Relaxed structures from a DFT study of the gas-phase ligand exchange TiCl4 + Al(N(CH3)2)3 → Ti(N(CH3)2)Cl3 + Al(N(CH3)2)2Cl

They can include metastable forms and fragments. Learned potentials proposed many of the starting structures.

A free molecule (2 C, 3 Cl, 6 H, 1 N and 1 Ti atoms, singlet), relaxed in ωB97X-D3(BJ):
13
pbc="F F F"
Ti -0.238 -0.909 1.38
C 1.238 -0.018 -1.056
H 1.969 -0.768 -0.73
H 0.887 -0.281 -2.069
H 1.734 0.967 -1.102
N 0.119 0.025 -0.132
C -0.926 0.987 -0.463
H -0.517 2.012 -0.472
H -1.737 0.955 0.282
H -1.366 0.755 -1.448
Cl 1.429 -2.279 1.72
Cl -0.457 0.54 3.024
Cl -2.134 -1.985 1.065

The products' complex (1 Al, 6 C, 4 Cl, 18 H, 3 N and 1 Ti atoms, singlet), relaxed in ωB97X-D3(BJ):
33
pbc="F F F"
Ti 1.175 -0.131 1.739
Cl 0.657 -0.099 3.907
Cl 2.964 1.198 1.828
Cl -1.262 -1.055 1.488
Cl -0.011 -1.716 -1.783
Al -0.944 -0.266 -0.538
C -2.691 0.543 -2.638
H -1.927 -0.004 -3.213
H -2.746 1.574 -3.042
H -3.668 0.06 -2.84
N -2.373 0.534 -1.223
C -3.378 1.206 -0.425
H -3.463 2.282 -0.679
H -4.381 0.758 -0.571
H -3.146 1.134 0.649
C 1.324 1.332 -0.986
H 1.822 0.455 -1.418
H 2.085 2.039 -0.623
H 0.735 1.818 -1.784
N 0.434 0.918 0.113
C -0.181 2.111 0.74
H -0.798 1.816 1.604
H 0.601 2.805 1.087
H -0.836 2.631 0.023
C 1.454 -2.972 1.741
H 0.954 -3.569 0.959
H 2.323 -3.53 2.127
H 0.747 -2.814 2.566
N 1.89 -1.698 1.182
C 2.951 -1.816 0.193
H 2.608 -2.43 -0.654
H 3.839 -2.285 0.651
H 3.243 -0.827 -0.181

An intermediate (1 Al, 6 C, 4 Cl, 18 H, 3 N and 1 Ti atoms, singlet), relaxed in ωB97X-D3(BJ):
33
pbc="F F F"
Ti 2.543 1.388 -0.606
Cl 2.918 2.991 -2.059
Cl 3.557 2.379 1.082
Cl 3.795 -0.373 -0.775
Cl 0.957 0.472 -2.379
Al -0.127 -0.21 -0.563
C 0.056 -2.449 1.188
H 0.927 -2.739 1.812
H -0.534 -3.372 1.011
H -0.573 -1.778 1.795
N 0.464 -1.819 -0.051
C 1.237 -2.722 -0.88
H 2.161 -3.055 -0.367
H 0.662 -3.633 -1.143
H 1.541 -2.236 -1.818
C 0.978 0.73 1.859
H -0.021 0.486 2.26
H 1.604 -0.169 1.902
H 1.428 1.517 2.482
N 0.85 1.183 0.461
C 0.172 2.497 0.397
H -0.857 2.405 0.777
H 0.119 2.849 -0.643
H 0.72 3.241 0.997
C -2.46 1.303 -1.299
H -3.154 0.992 -2.105
H -1.689 1.931 -1.771
H -3.041 1.944 -0.604
N -1.872 0.157 -0.638
C -2.879 -0.779 -0.176
H -2.412 -1.681 0.247
H -3.531 -0.339 0.605
H -3.54 -1.109 -1.002
